Relaxed surfaces of LaCu2Ga2 (I4/mmm)

Miller indices refer to the conventional cell with roughly a = 4.2 Å, c = 10.4 Å. A slab's termination, or an adsorbate's site, needn't be the most stable one. Unless it was free, the lattice is the bulk crystal's, which may come from another functional.

A (103) slab (12 Cu, 12 Ga and 6 La atoms), relaxed in r2SCAN+rVV10:
30
Lattice="4.3238 0 0 -2.1619 8.1031 0 0 0 29.8958" pbc="T T F"
Cu 2.162 1.313 8.199
Ga 0 2.341 8.478
Ga 0 7.045 8.509
La 2.162 4.698 8.554
Cu 2.162 8.069 8.923
Cu 0.001 5.885 10.645
Ga -0.002 3.518 10.745
La 2.162 1.201 11.158
Ga 2.163 6.857 11.187
Cu 2.16 4.401 11.656
Cu 0.001 2.639 13.013
Ga 0.002 0.19 13.319
La 0 5.834 13.688
Ga 2.163 3.348 13.928
Cu 2.165 0.881 14.331
Cu 2.159 7.306 15.565
Ga 2.161 4.839 15.968
La 0 2.353 16.208
Ga -0.002 7.997 16.577
Cu -0.001 5.548 16.883
Cu 2.164 3.786 18.24
Ga 2.161 1.329 18.709
La 2.161 6.985 18.738
Ga 0.002 4.669 19.151
Cu -0.001 2.302 19.251
Cu 2.162 0.118 20.973
La 2.162 3.489 21.342
Ga 0 1.142 21.387
Ga 0 5.845 21.418
Cu 2.162 6.873 21.696

A (116) slab (16 Cu, 16 Ga and 8 La atoms), relaxed in r2SCAN+rVV10:
40
Lattice="6.1148 0 0 0 10.379 0 0 0 26.2916" pbc="T T F"
Ga 0 2.614 8.172
Ga 0 6.679 8.278
La 0 9.882 8.309
Cu 1.282 4.637 8.395
Cu 4.833 4.637 8.395
Ga 3.057 10.286 9.206
Cu 1.799 1.935 9.596
Cu 4.316 1.935 9.596
La 3.057 7.191 9.597
Ga 3.057 3.989 9.884
Ga 0 7.739 10.612
Cu 1.481 9.665 11.007
Cu 4.634 9.665 11.007
La 0 4.556 11.129
Ga 0 1.252 11.189
Ga 3.057 5.15 12.147
Cu 1.535 7.074 12.407
Cu 4.58 7.074 12.407
La 3.057 1.827 12.471
Ga 3.057 8.982 12.774
Ga 0 2.384 13.518
La 0 9.539 13.82
Cu 1.523 4.292 13.885
Cu 4.592 4.292 13.885
Ga 0 6.217 14.145
Ga 3.057 10.115 15.103
La 3.057 6.81 15.163
Cu 1.576 1.702 15.285
Cu 4.538 1.702 15.285
Ga 3.057 3.628 15.68
Ga 0 7.377 16.408
La 0 4.175 16.694
Cu 1.259 9.432 16.695
Cu 4.856 9.432 16.695
Ga 0 1.081 17.085
Cu 1.776 6.73 17.897
Cu 4.339 6.73 17.897
La 3.057 1.485 17.983
Ga 3.057 4.688 18.014
Ga 3.057 8.753 18.12

A (001) slab (6 Cu, 6 Ga and 3 La atoms), relaxed in r2SCAN+rVV10 with the first 5 atoms held:
15
Lattice="4.3238 0 0 0 4.3238 0 0 0 28.9528" pbc="T T F"
Ga 2.162 2.162 12.677
Cu 2.162 0 13.847
Cu 0 2.162 13.847
Ga 0 0 15.016
La 2.162 2.162 16.275
Ga 0 0 7.979
Cu 2.162 0 8.997
Cu 0 2.162 8.997
Ga 2.162 2.162 10.098
La 0 0 11.51
Ga 0 0 17.512
Cu 2.162 0 18.724
Cu 0 2.162 18.724
Ga 2.162 2.162 19.994
La 0 0 20.846

A (107) slab (16 Cu, 16 Ga and 8 La atoms), relaxed in r2SCAN+rVV10 with the first 16 atoms held:
40
Lattice="4.3238 0 0 -2.1619 15.8938 0 0 0 26.9944" pbc="T T F"
Cu 0 9.887 11.576
Ga 2.162 5.413 11.784
Ga 0 12.303 12.028
Cu 2.162 7.828 12.237
La 2.162 14.746 12.567
Cu 0 5.77 12.897
Ga 2.162 1.296 13.106
Ga 0 8.186 13.35
Cu 2.162 3.711 13.558
La 2.162 10.629 13.889
Cu 0 1.653 14.219
Ga 0 13.072 14.427
Ga 0 4.069 14.671
Cu 0 15.488 14.88
La 2.162 6.512 15.21
Cu 2.162 13.43 15.54
Ga 0.001 1.632 8.352
Cu 0.001 4.033 8.61
Cu 2.163 2.584 8.884
Ga 2.163 4.954 9.164
Ga 2.158 13.209 9.525
Cu 2.159 15.581 9.721
La 0 7.076 9.996
Cu -0.003 14.134 10.222
Ga 2.16 0.649 10.45
Ga 2.162 9.364 10.403
Cu 2.162 11.559 11.145
La 0 2.994 11.387
Ga 0 8.882 15.809
Ga -2.161 15.888 16.06
Cu 0 11.39 16.242
La 2.162 2.371 16.412
Cu 2.162 9.609 16.728
Ga 0.001 4.6 17.204
Ga 2.162 11.907 17.508
Cu 0.001 6.99 17.626
La 0 14.152 17.591
Cu 2.163 5.454 17.884
Ga 2.163 7.791 18.43
La 0 9.993 18.846

A (105) slab (24 Cu, 24 Ga and 12 La atoms), relaxed in r2SCAN+rVV10:
60
Lattice="8.6476 0 0 -2.1619 11.8508 0 0 0 26.2736" pbc="T T F"
La -0.007 0.063 8.183
Ga 2.217 2.278 8.532
Ga 6.437 2.286 8.554
Cu 2.164 4.672 8.622
Cu 6.481 4.679 8.633
Ga 4.317 5.683 9.009
Cu 0.004 3.215 9.082
Cu 4.325 3.282 9.148
Ga 0.003 5.612 9.123
La 2.156 7.895 9.665
La 6.497 7.876 9.69
Ga -0.025 10.178 9.723
Ga 4.358 10.166 9.783
Cu 2.216 0.635 10.253
Cu 6.406 0.63 10.255
Cu 2.15 10.935 10.794
Cu 6.501 10.865 10.907
Ga -0.012 1.527 10.994
Ga 4.314 1.572 11.021
La 2.149 3.993 11.496
La 6.492 4.001 11.519
Ga 4.312 6.383 11.539
Ga 0.004 6.429 11.592
Cu 4.345 8.823 11.82
Cu -0.001 8.885 11.794
Cu 2.177 6.901 12.683
Cu 6.46 6.933 12.672
Ga 2.172 9.36 12.809
Ga 6.49 9.413 12.896
La 2.162 0.024 13.136
La 6.486 0.014 13.137
Ga -0.005 2.476 13.378
Ga 4.313 2.528 13.465
Cu 0.026 4.956 13.601
Cu 4.309 4.988 13.591
Cu 6.486 3.004 14.479
Cu 2.141 3.065 14.453
Ga 2.173 5.506 14.735
Ga 6.481 5.46 14.682
La -0.007 7.888 14.755
La 4.336 7.896 14.778
Ga 2.172 10.317 15.252
Ga 6.497 10.362 15.279
Cu -0.015 1.024 15.367
Cu 4.336 0.953 15.48
Cu 0.08 11.259 16.018
Cu 4.269 11.253 16.02
Ga 2.127 1.723 16.491
Ga 6.511 1.711 16.55
La -0.011 4.013 16.583
La 4.329 3.994 16.609
Cu 2.16 8.607 17.126
Ga 6.482 6.277 17.151
Cu 6.482 8.674 17.192
Ga 2.169 6.206 17.264
Cu 0.004 7.21 17.64
Cu 4.322 7.217 17.652
Ga 0.048 9.603 17.72
Ga 4.269 9.611 17.742
La -2.155 11.826 18.091
